Relaxed structures from a DFT study of these cases:
- tricarbonyl(trimethylenemethane)ruthenium adsorbed on a full inhibitor layer of bis(dimethylamino)dimethylsilane (bound by SiMe2(NMe2)2 + H* → SiC4H12N* + C2H7N; 3.1 per nm²) on amorphous Ta2O5 with 4.7 OH per nm²
- the reaction [C4H12NSi]* + Ru(tmm)(CO)3 → [C4H12NSi]Ru(tmm)(CO)2* + CO (Ru(tmm)(CO)3 = tricarbonyl(trimethylenemethane)ruthenium) at a full inhibitor layer of bis(dimethylamino)dimethylsilane (bound by SiMe2(NMe2)2 + H* → SiC4H12N* + C2H7N; 3.1 per nm²) on amorphous Ta2O5 with 4.7 OH per nm²
- the reaction O-H* + Ru(tmm)(CO)3 → O-Ru(CO)3(tmm·H)* (Ru(tmm)(CO)3 = tricarbonyl(trimethylenemethane)ruthenium) at a full inhibitor layer of bis(dimethylamino)dimethylsilane (bound by SiMe2(NMe2)2 + H* → SiC4H12N* + C2H7N; 3.1 per nm²) on amorphous Ta2O5 with 4.7 OH per nm²
- the reaction Ru(tmm)(CO)3 → Ru(tmm)(CO)2* + CO (Ru(tmm)(CO)3 = tricarbonyl(trimethylenemethane)ruthenium) at a full inhibitor layer of bis(dimethylamino)dimethylsilane (bound by SiMe2(NMe2)2 + H* → SiC4H12N* + C2H7N; 3.1 per nm²) on amorphous Ta2O5 with 4.7 OH per nm²
- tricarbonyl(trimethylenemethane)ruthenium adsorbed on a full inhibitor layer of bis(dimethylamino)dimethylsilane (bound by SiMe2(NMe2)2 + H* → SiC4H12N* + C2H7N; 3.1 per nm²), less one molecule per cell, on amorphous Ta2O5 with 4.7 OH per nm²
- the reaction O-H* + Ru(tmm)(CO)3 → O-Ru(CO)3(tmm·H)* (Ru(tmm)(CO)3 = tricarbonyl(trimethylenemethane)ruthenium) at a full inhibitor layer of bis(dimethylamino)dimethylsilane (bound by SiMe2(NMe2)2 + H* → SiC4H12N* + C2H7N; 3.1 per nm²), less one molecule per cell, on amorphous Ta2O5 with 4.7 OH per nm²
- the reaction Ru(tmm)(CO)3 → Ru(tmm)(CO)2* + CO (Ru(tmm)(CO)3 = tricarbonyl(trimethylenemethane)ruthenium) at a full inhibitor layer of bis(dimethylamino)dimethylsilane (bound by SiMe2(NMe2)2 + H* → SiC4H12N* + C2H7N; 3.1 per nm²), less one molecule per cell, on amorphous Ta2O5 with 4.7 OH per nm²
- the reaction [C4H12NSi]* + Ru(tmm)(CO)3 → [C4H12NSi]Ru(tmm)(CO)2* + CO (Ru(tmm)(CO)3 = tricarbonyl(trimethylenemethane)ruthenium) at a full inhibitor layer of bis(dimethylamino)dimethylsilane (bound by SiMe2(NMe2)2 + H* → SiC4H12N* + C2H7N; 3.1 per nm²), less one molecule per cell, on amorphous Ta2O5 with 4.7 OH per nm²

They can include metastable forms and reference structures, such as a clean host or a free molecule. Learned potentials proposed many of the starting structures, and made any amorphous part.

A slab (C23H62N4O69RuSi4Ta24), relaxed in r2SCAN+rVV10 with the first 49 atoms held:
187
Lattice="11.1278 0 0 -0.443 11.4116 0 0 0 32.5" pbc="T T F"
H 3.724 9.519 6
H 2.882 7.387 6.176
O 2.842 9.295 6.318
O 2.924 6.495 6.567
H 0.595 9.244 6.573
H 1.854 0.684 7.546
O 0.745 9.534 7.479
H 6.773 5.905 7.679
O 9.882 7.999 7.74
O 7.698 6.181 7.752
O 4.599 10.291 7.785
O 2.536 0.328 8.125
O 4.84 5.154 8.054
Ta 2.679 9.712 8.248
Ta 3.183 6.081 8.387
O 7.596 0.341 8.471
O 9.711 10.951 8.577
H 5.228 4.593 8.747
O 1.61 5.16 8.701
O 10.525 2.332 8.774
O 10.202 5.142 8.752
Ta 9.133 6.652 8.841
O 3.209 7.957 8.753
Ta 5.841 0.005 9.033
O 1.934 2.64 8.963
Ta 10.502 9.309 9.037
O 4.866 1.625 9.154
Ta 9.224 1.087 9.33
Ta 0.371 3.85 9.551
O 7.918 2.576 9.663
O 1.227 9.525 9.707
Ta 3.028 1.444 9.814
O 8.508 8.423 9.819
O 3.427 10.754 9.916
O -0.254 7.551 10.129
O 3.652 5.793 10.381
O 8.093 5.995 10.474
O 5.946 4.169 10.618
O 5.814 10.594 10.649
Ta 7.89 4.029 10.814
O 9.86 3.814 10.904
O 9.649 0.663 11.041
O 5.704 8.032 10.97
O 10.435 9.963 11.014
O 1.763 1.004 11.234
O 3.557 2.826 11.165
O 1.224 3.877 11.188
Ta 7.494 7.897 11.373
O 2.809 8.551 11.393
Ta 4.334 4.612 11.547
Ta 0.816 8.469 11.532
Ta 4.384 9.507 11.618
Ta 0.221 0.011 12.223
O 1.288 6.742 12.372
O -0.046 2.033 12.548
O 7.75 9.389 12.464
O 3.788 11.203 12.512
O 8.006 3.539 12.591
Ta 1.946 2.715 12.723
O 1.017 10.01 12.698
O 10.313 8.087 12.782
O 5.388 5.529 12.858
Ta 10.054 3.604 12.972
O 2.939 4.6 12.969
O 9.998 5.448 12.95
O 7.73 6.817 12.983
O 4.791 8.953 13.351
O 3.535 2.304 13.74
O 9.703 11.104 13.694
O 1.614 0.873 13.762
O 0.794 3.924 13.831
Ta 1.744 5.893 13.941
Ta 3.473 0.353 14.079
Ta 9.662 6.982 14.098
Ta 8.195 10.147 14.193
O 6.713 11.256 14.201
Ta 6.519 5.928 14.307
O 2.982 7.143 14.446
O 9.407 3.136 14.717
O 8.626 8.423 14.935
O 0.178 6.56 14.956
O 2.889 10.063 14.989
O 8.339 5.628 15.116
O 6.246 4.244 15.201
Ta 4.117 8.606 15.225
O 5.618 7.149 15.275
O 4.839 0.782 15.415
H 3.308 4.148 15.481
H 0.002 10.002 15.627
O 2.611 4.765 15.748
Ta 7.953 3.624 15.816
O 5.473 9.704 16.006
Ta 6.464 0.136 16.086
H 10.731 1.54 16.131
O 7.351 1.915 16.162
O 8.113 10.767 16.211
H -0.078 4.417 16.511
H 2.862 5.167 16.634
C -0.312 9.809 16.658
H 10.602 8.746 16.76
O 3.438 8.052 16.931
C 10.55 1.24 17.167
H 5.295 5.925 17.216
H 9.052 7.115 17.177
Si 9.428 10.922 17.228
H 0.563 10.026 17.283
H 3.611 2.124 17.468
H 9.866 1.957 17.625
O 8.413 4.135 17.552
H 4.884 4.25 17.62
C 0.059 4.651 17.569
H 0.727 5.511 17.613
H 0.383 1.304 17.687
H 3.087 0.476 17.759
O 6.037 0.237 17.951
H 0.579 3.801 18.013
C 4.867 5.282 17.985
C 9.001 6.787 18.217
H 7.292 9.34 18.226
C 3.474 1.374 18.252
N 3.488 5.695 18.275
Si 9.564 5.033 18.381
Si 3.32 7.449 18.429
H 7.952 6.875 18.508
H 0.847 7.396 18.557
H 6.531 2.977 18.772
H 9.584 7.483 18.823
N 8.863 10.597 18.818
H 5.507 5.326 18.878
H 2.718 1.734 18.952
Si 5.099 0.981 19.085
H 5.674 7.789 19.051
C 7.746 9.738 19.135
H 3.035 3.857 19.189
C 1.651 7.829 19.154
H 1.5 8.91 19.155
C 2.979 4.924 19.409
H 4.721 9.214 19.426
C 4.715 8.121 19.454
C 6.118 2.443 19.628
H 1.939 5.173 19.62
H 10.864 0.266 19.722
H 6.966 10.284 19.676
H 10.896 2.969 19.821
H 8.056 8.891 19.764
N 9.592 4.605 20.047
H 2.293 11.021 19.951
C 9.609 10.998 19.987
H 6.975 2.095 20.212
H 5.56 3.152 20.244
H 1.544 7.476 20.183
H 3.572 5.103 20.321
N 4.732 0.026 20.473
H 9.307 2.538 20.471
C 10.091 3.31 20.474
H 4.661 7.801 20.497
H 10.05 10.132 20.507
H 9.408 0.107 20.712
H 8.255 6.108 20.662
C 2.992 10.869 20.773
C 8.565 5.103 20.945
H 7.672 4.459 20.953
H 3.064 9.789 20.957
H 6.634 0.247 21.345
H 10.487 3.374 21.496
C 5.225 11.2 21.55
O 3.07 2.599 21.686
H 5.393 10.125 21.704
H 2.56 11.329 21.674
H 8.949 5.147 21.973
O 5.815 6.35 22.346
C 3.863 3.017 22.397
H 5.292 0.203 22.499
C 5.535 5.345 22.818
O 7.636 2.211 22.991
C 6.66 2.766 23.21
Ru 5.075 3.717 23.707
H 2.498 4.149 24.868
C 3.485 4.56 25.044
H 3.453 1.895 25.194
H 3.537 5.636 25.16
C 4.418 2.357 25.365
H 5.199 1.705 25.734
C 4.466 3.748 25.694
C 5.779 4.313 25.747
H 5.881 5.383 25.881
H 6.593 3.706 26.124

A slab (C23H62N4O69RuSi4Ta24), relaxed in r2SCAN+rVV10 with the first 49 atoms held:
187
Lattice="11.1278 0 0 -0.443 11.4116 0 0 0 32.5" pbc="T T F"
H 3.724 9.519 6
H 2.882 7.387 6.176
O 2.842 9.295 6.318
O 2.924 6.495 6.567
H 0.595 9.244 6.573
H 1.854 0.684 7.546
O 0.745 9.534 7.479
H 6.773 5.905 7.679
O 9.882 7.999 7.74
O 7.698 6.181 7.752
O 4.599 10.291 7.785
O 2.536 0.328 8.125
O 4.84 5.154 8.054
Ta 2.679 9.712 8.248
Ta 3.183 6.081 8.387
O 7.596 0.341 8.471
O 9.711 10.951 8.577
H 5.228 4.593 8.747
O 1.61 5.16 8.701
O 10.525 2.332 8.774
O 10.202 5.142 8.752
Ta 9.133 6.652 8.841
O 3.209 7.957 8.753
Ta 5.841 0.005 9.033
O 1.934 2.64 8.963
Ta 10.502 9.309 9.037
O 4.866 1.625 9.154
Ta 9.224 1.087 9.33
Ta 0.371 3.85 9.551
O 7.918 2.576 9.663
O 1.227 9.525 9.707
Ta 3.028 1.444 9.814
O 8.508 8.423 9.819
O 3.427 10.754 9.916
O -0.254 7.551 10.129
O 3.652 5.793 10.381
O 8.093 5.995 10.474
O 5.946 4.169 10.618
O 5.814 10.594 10.649
Ta 7.89 4.029 10.814
O 9.86 3.814 10.904
O 9.649 0.663 11.041
O 5.704 8.032 10.97
O 10.435 9.963 11.014
O 1.763 1.004 11.234
O 3.557 2.826 11.165
O 1.224 3.877 11.188
Ta 7.494 7.897 11.373
O 2.809 8.551 11.393
Ta 4.335 4.614 11.548
Ta 0.816 8.469 11.532
Ta 4.385 9.505 11.622
Ta 0.219 0.011 12.223
O 1.288 6.744 12.372
O -0.046 2.032 12.546
O 7.748 9.393 12.452
O 3.787 11.197 12.522
O 8.007 3.54 12.592
Ta 1.947 2.712 12.72
O 1.018 10.01 12.699
O 10.314 8.091 12.784
O 5.388 5.534 12.858
O 9.996 5.452 12.95
Ta 10.058 3.607 12.972
O 2.94 4.6 12.969
O 7.732 6.817 12.983
O 4.79 8.95 13.357
O 3.533 2.3 13.74
O 9.7 11.105 13.69
O 1.611 0.872 13.764
O 0.795 3.925 13.824
Ta 1.746 5.894 13.942
Ta 3.467 0.35 14.087
Ta 9.662 6.985 14.097
Ta 8.187 10.15 14.186
O 6.685 11.237 14.194
Ta 6.519 5.932 14.309
O 2.982 7.144 14.451
O 9.421 3.15 14.721
O 8.611 8.425 14.924
O 0.178 6.563 14.954
O 2.884 10.057 14.996
O 8.34 5.632 15.124
O 6.248 4.253 15.204
Ta 4.118 8.606 15.232
O 5.624 7.154 15.281
O 4.817 0.784 15.441
H 3.26 4.125 15.485
H -0.051 9.848 15.626
O 2.579 4.764 15.742
Ta 7.96 3.633 15.814
O 5.454 9.716 16.032
Ta 6.46 0.145 16.079
H 10.84 1.477 16.091
O 7.355 1.918 16.106
O 8.125 10.782 16.175
H -0.135 4.506 16.496
H 2.824 5.156 16.642
C -0.354 9.721 16.67
H 10.511 8.676 16.827
O 3.449 8.028 16.937
C 10.613 1.208 17.126
H 5.237 5.793 17.142
H 8.923 7.042 17.226
Si 9.443 10.912 17.204
H 0.535 9.929 17.274
H 9.94 1.961 17.539
H 3.528 1.901 17.649
H 4.78 4.134 17.561
O 8.406 4.087 17.572
C 0.031 4.66 17.564
H 0.425 1.248 17.686
H 0.702 5.514 17.652
H 0.558 3.778 17.927
C 4.804 5.168 17.922
H 3.125 0.236 18.024
O 6.121 0.299 17.961
H 7.614 9.074 18.149
N 3.443 5.63 18.232
C 8.937 6.723 18.271
Si 9.548 4.985 18.42
Si 3.362 7.388 18.42
C 3.491 1.171 18.462
H 7.905 6.793 18.621
H 0.895 7.482 18.603
H 5.458 5.196 18.803
H 9.535 7.435 18.843
N 8.882 10.613 18.801
H 6.472 3.038 18.91
H 5.749 7.674 18.888
C 7.798 9.679 19.038
H 2.874 3.789 19.075
Si 5.196 0.916 19.18
H 2.762 1.512 19.202
C 1.737 7.831 19.206
C 2.9 4.847 19.345
H 1.656 8.919 19.268
H 6.864 10.198 19.268
C 4.831 7.962 19.404
H 4.844 9.052 19.486
H 1.885 5.159 19.583
C 6.052 2.474 19.743
C 9.461 0.19 19.847
H 10.404 0.727 19.757
H 8.649 0.935 19.833
H -0.005 3.1 19.89
H 8.026 9.001 19.87
N 9.627 4.57 20.08
H 1.629 7.428 20.214
H 5.366 3.12 20.297
H 3.517 4.943 20.252
H 2.547 10.848 20.275
H 6.882 2.235 20.412
H 4.857 7.536 20.412
N 4.588 11.286 20.544
C 10.463 3.53 20.643
H 8.079 5.885 20.635
H 9.011 11.116 20.83
H 10.63 8.929 20.881
C 3.351 10.69 20.992
H 9.861 2.714 21.065
C 8.692 5.09 21.06
H 3.466 9.607 21.138
H 7.005 0.172 21.219
H 8.019 4.304 21.43
H -0.04 3.927 21.456
C 5.636 11.103 21.529
H 9.091 8.396 21.732
H 5.857 10.036 21.679
C 10.144 8.639 21.806
H 9.229 5.503 21.924
O 0.96 0.974 21.969
H 3.033 11.114 21.956
H 1.661 8.817 22.11
H 5.789 0.108 22.503
C 0.576 0.075 22.566
C -0.22 8.035 22.85
C 1.114 8.529 22.997
Ru 10.621 9.976 23.549
H 1.707 8.195 23.839
C 8.851 10.645 23.827
H 9.15 7.576 24.037
O 7.778 11.013 23.978
C 10.2 7.837 24.078
H 10.745 7.485 24.945
C 0.211 10.502 25.242
O 0.656 10.785 26.257

A slab (C23H62N4O69RuSi4Ta24), relaxed in r2SCAN+rVV10 with the first 49 atoms held:
187
Lattice="11.1278 0 0 -0.443 11.4116 0 0 0 32.5" pbc="T T F"
H 3.724 9.519 6
H 2.882 7.387 6.176
O 2.842 9.295 6.318
O 2.924 6.495 6.567
H 0.595 9.244 6.573
H 1.854 0.684 7.546
O 0.745 9.534 7.479
H 6.773 5.905 7.679
O 9.882 7.999 7.74
O 7.698 6.181 7.752
O 4.599 10.291 7.785
O 2.536 0.328 8.125
O 4.84 5.154 8.054
Ta 2.679 9.712 8.248
Ta 3.183 6.081 8.387
O 7.596 0.341 8.471
O 9.711 10.951 8.577
H 5.228 4.593 8.747
O 1.61 5.16 8.701
O 10.525 2.332 8.774
O 10.202 5.142 8.752
Ta 9.133 6.652 8.841
O 3.209 7.957 8.753
Ta 5.841 0.005 9.033
O 1.934 2.64 8.963
Ta 10.502 9.309 9.037
O 4.866 1.625 9.154
Ta 9.224 1.087 9.33
Ta 0.371 3.85 9.551
O 7.918 2.576 9.663
O 1.227 9.525 9.707
Ta 3.028 1.444 9.814
O 8.508 8.423 9.819
O 3.427 10.754 9.916
O -0.254 7.551 10.129
O 3.652 5.793 10.381
O 8.093 5.995 10.474
O 5.946 4.169 10.618
O 5.814 10.594 10.649
Ta 7.89 4.029 10.814
O 9.86 3.814 10.904
O 9.649 0.663 11.041
O 5.704 8.032 10.97
O 10.435 9.963 11.014
O 1.763 1.004 11.234
O 3.557 2.826 11.165
O 1.224 3.877 11.188
Ta 7.494 7.897 11.373
O 2.809 8.551 11.393
Ta 4.335 4.614 11.548
Ta 0.817 8.47 11.532
Ta 4.385 9.503 11.621
Ta 0.218 0.011 12.223
O 1.291 6.746 12.376
O -0.047 2.033 12.544
O 7.749 9.392 12.453
O 3.784 11.196 12.52
O 8.007 3.542 12.593
Ta 1.946 2.711 12.718
O 1.019 10.012 12.698
O 10.316 8.092 12.785
O 5.387 5.538 12.856
O 9.997 5.453 12.948
Ta 10.058 3.608 12.972
O 2.941 4.6 12.97
O 7.733 6.817 12.982
O 4.787 8.948 13.357
O 3.529 2.296 13.738
O 9.7 11.105 13.69
O 1.605 0.871 13.764
O 0.794 3.925 13.824
Ta 1.745 5.892 13.944
Ta 3.46 0.344 14.083
Ta 9.662 6.985 14.096
Ta 8.187 10.151 14.186
O 6.687 11.241 14.187
Ta 6.518 5.933 14.307
O 2.981 7.14 14.462
O 9.424 3.149 14.722
O 8.614 8.425 14.926
O 0.177 6.561 14.956
O 2.882 10.054 14.999
O 8.34 5.63 15.121
O 6.246 4.253 15.2
Ta 4.119 8.605 15.235
O 5.625 7.155 15.28
O 4.815 0.783 15.429
H 3.25 4.114 15.487
H -0.054 9.89 15.642
O 2.574 4.756 15.745
Ta 7.958 3.634 15.809
O 5.458 9.717 16.025
Ta 6.457 0.148 16.07
O 7.354 1.918 16.1
H 10.793 1.504 16.158
O 8.115 10.781 16.176
H -0.137 4.494 16.509
H 2.823 5.149 16.642
C -0.362 9.74 16.682
H 10.515 8.689 16.817
O 3.467 8.032 16.948
C 10.566 1.21 17.187
H 5.237 5.819 17.153
H 8.941 7.041 17.222
Si 9.417 10.905 17.225
H 0.522 9.947 17.295
H 9.881 1.946 17.612
H 3.549 1.967 17.571
O 8.397 4.088 17.568
H 4.795 4.153 17.559
C 0.025 4.649 17.578
H 0.699 5.501 17.668
H 0.376 1.253 17.751
H 3.111 0.306 17.92
H 0.547 3.766 17.945
C 4.807 5.184 17.927
O 6.106 0.306 17.95
H 7.563 9.055 18.124
N 3.441 5.631 18.235
C 8.934 6.721 18.266
C 3.478 1.232 18.376
Si 9.538 4.981 18.423
Si 3.343 7.388 18.427
H 0.872 7.489 18.536
H 7.894 6.79 18.592
H 5.458 5.212 18.811
N 8.837 10.574 18.81
H 6.483 3.038 18.922
H 9.52 7.433 18.85
H 5.715 7.665 18.995
C 7.74 9.65 19.021
Si 5.157 0.939 19.141
H 2.733 1.577 19.097
H 2.897 3.789 19.089
C 1.696 7.822 19.17
H 1.618 8.909 19.249
H 6.809 10.176 19.243
C 2.907 4.848 19.352
C 4.775 7.963 19.464
H 4.789 9.053 19.536
H 1.886 5.148 19.586
C 6.034 2.472 19.738
H 10.372 0.649 19.817
C 9.418 0.125 19.88
H 8.619 0.884 19.871
H -0.044 3.086 19.908
H 7.949 8.963 19.85
N 9.594 4.562 20.082
H 1.556 7.404 20.169
H 2.439 10.937 20.175
H 5.355 3.127 20.291
H 3.52 4.959 20.26
H 6.845 2.2 20.419
H 4.751 7.546 20.475
N 4.486 11.305 20.493
H 8.042 5.88 20.618
C 10.407 3.507 20.651
H 10.629 8.898 20.858
C 3.218 10.756 20.915
H 8.944 11.027 20.851
H 9.788 2.688 21.041
C 8.628 5.064 21.041
H 3.293 9.671 21.068
H 6.903 0.109 21.199
H 7.931 4.278 21.362
H -0.117 3.885 21.486
C 5.507 11.088 21.5
H 9.097 8.227 21.618
C 10.132 8.52 21.744
H 5.674 10.015 21.666
H 9.138 5.443 21.936
H 2.89 11.198 21.867
H 1.629 8.806 22.144
O 0.753 0.895 22.209
H 5.663 0.119 22.464
C -0.05 11.355 22.735
C -0.23 7.881 22.767
C 1.071 8.43 22.991
Ru 10.488 9.749 23.59
H 1.657 8.065 23.826
C 8.676 10.3 23.848
H 9.134 7.25 23.863
C 10.167 7.56 23.955
O 7.579 10.599 23.984
H 10.706 7.174 24.812
C -0.007 10.19 25.341
O 0.391 10.412 26.389

A slab (C16H56N4O66Si4Ta24), relaxed in r2SCAN+rVV10 with the first 49 atoms held:
170
Lattice="11.1278 0 0 -0.443 11.4116 0 0 0 30" pbc="T T F"
H 3.724 9.519 6
H 2.882 7.387 6.176
O 2.842 9.295 6.318
O 2.924 6.495 6.567
H 0.595 9.244 6.573
H 1.854 0.684 7.546
O 0.745 9.534 7.479
H 6.773 5.905 7.679
O 9.882 7.999 7.74
O 7.698 6.181 7.752
O 4.599 10.291 7.785
O 2.536 0.328 8.125
O 4.84 5.154 8.054
Ta 2.679 9.712 8.248
Ta 3.183 6.081 8.387
O 7.596 0.341 8.471
O 9.711 10.951 8.577
H 5.228 4.593 8.747
O 1.61 5.16 8.701
O 10.525 2.332 8.774
O 10.202 5.142 8.752
Ta 9.133 6.652 8.841
O 3.209 7.957 8.753
Ta 5.841 0.005 9.033
O 1.934 2.64 8.963
Ta 10.502 9.309 9.037
O 4.866 1.625 9.154
Ta 9.224 1.087 9.33
Ta 0.371 3.85 9.551
O 7.918 2.576 9.663
O 1.227 9.525 9.707
Ta 3.028 1.444 9.814
O 8.508 8.423 9.819
O 3.427 10.754 9.916
O -0.254 7.551 10.129
O 3.652 5.793 10.381
O 8.093 5.995 10.474
O 5.946 4.169 10.618
O 5.814 10.594 10.649
Ta 7.89 4.029 10.814
O 9.86 3.814 10.904
O 9.649 0.663 11.041
O 5.704 8.032 10.97
O 10.435 9.963 11.014
O 1.763 1.004 11.234
O 3.557 2.826 11.165
O 1.224 3.877 11.188
Ta 7.494 7.897 11.373
O 2.809 8.551 11.393
Ta 4.334 4.613 11.547
Ta 0.817 8.469 11.532
Ta 4.386 9.502 11.621
Ta 0.219 0.011 12.223
O 1.293 6.744 12.374
O -0.047 2.031 12.544
O 7.751 9.388 12.463
O 3.787 11.199 12.517
O 8.005 3.541 12.592
Ta 1.946 2.709 12.719
O 1.018 10.01 12.699
O 10.314 8.088 12.782
O 9.998 5.449 12.947
O 5.386 5.534 12.857
Ta 10.057 3.605 12.972
O 2.939 4.601 12.969
O 7.73 6.816 12.982
O 4.787 8.948 13.354
O 3.531 2.3 13.738
O 9.704 11.102 13.694
O 1.609 0.871 13.762
O 0.793 3.923 13.827
Ta 1.748 5.891 13.942
Ta 3.468 0.347 14.081
Ta 9.662 6.982 14.095
Ta 8.195 10.146 14.194
O 6.71 11.253 14.195
Ta 6.516 5.929 14.307
O 2.978 7.145 14.463
O 9.413 3.139 14.717
O 8.623 8.421 14.934
O 0.177 6.56 14.954
O 2.886 10.059 14.997
O 8.338 5.625 15.114
O 6.242 4.249 15.202
Ta 4.117 8.604 15.235
O 5.618 7.148 15.28
O 4.83 0.782 15.418
H 3.287 4.131 15.482
H -0.01 10.004 15.626
O 2.6 4.762 15.742
Ta 7.953 3.629 15.81
O 5.474 9.708 16.004
Ta 6.463 0.14 16.077
O 7.35 1.917 16.137
H 10.714 1.542 16.162
O 8.112 10.764 16.203
H -0.122 4.444 16.449
H 2.844 5.161 16.636
C -0.317 9.805 16.658
H 10.598 8.741 16.754
O 3.465 8.055 16.953
C 10.534 1.232 17.195
H 5.257 5.88 17.204
H 9 7.092 17.187
Si 9.419 10.909 17.234
H 0.562 10.018 17.277
H 3.636 2.103 17.494
C 0.044 4.652 17.507
O 8.405 4.12 17.553
H 4.821 4.21 17.593
H 0.711 5.512 17.553
H 0.366 1.294 17.716
H 9.845 1.941 17.657
H 3.128 0.455 17.797
O 6.073 0.251 17.948
H 0.577 3.793 17.914
C 4.817 5.238 17.967
C 8.99 6.764 18.228
H 7.288 9.298 18.217
C 3.512 1.358 18.283
N 3.441 5.669 18.253
Si 9.572 5.014 18.369
Si 3.308 7.425 18.436
H 0.836 7.452 18.499
H 7.952 6.846 18.557
H 6.475 3.054 18.839
H 9.59 7.465 18.812
N 8.846 10.567 18.816
H 5.452 5.266 18.863
H 2.754 1.714 18.984
Si 5.147 0.974 19.104
H 2.926 3.826 19.12
H 5.656 7.722 19.106
C 1.635 7.832 19.136
C 7.731 9.704 19.128
H 1.522 8.917 19.179
C 2.902 4.888 19.369
C 4.694 8.037 19.514
H 1.869 5.163 19.575
H 4.705 9.129 19.552
H 10.818 0.266 19.733
C 6.153 2.434 19.676
H 10.95 2.947 19.722
H 6.944 10.249 19.659
H 8.042 8.864 19.765
H 2.37 10.955 19.934
N 9.663 4.581 20.026
C 9.573 10.984 19.992
H 1.488 7.445 20.147
H 7.069 2.079 20.159
H 3.493 5.025 20.288
H 5.615 3.059 20.393
C 10.275 3.348 20.478
H 4.619 7.655 20.537
H 10.023 10.129 20.521
N 4.351 11.404 20.476
H 9.355 0.083 20.707
H 9.525 2.574 20.699
H 8.319 6.061 20.676
C 3.04 10.876 20.788
C 8.753 5.122 21.018
H 3.097 9.816 21.069
H 7.932 4.427 21.245
H 6.688 0.249 21.355
H 10.853 3.518 21.395
H 3.022 0.001 21.632
C 5.272 11.225 21.579
H 5.43 10.159 21.794
H 9.288 5.322 21.955
H 5.337 0.285 22.498
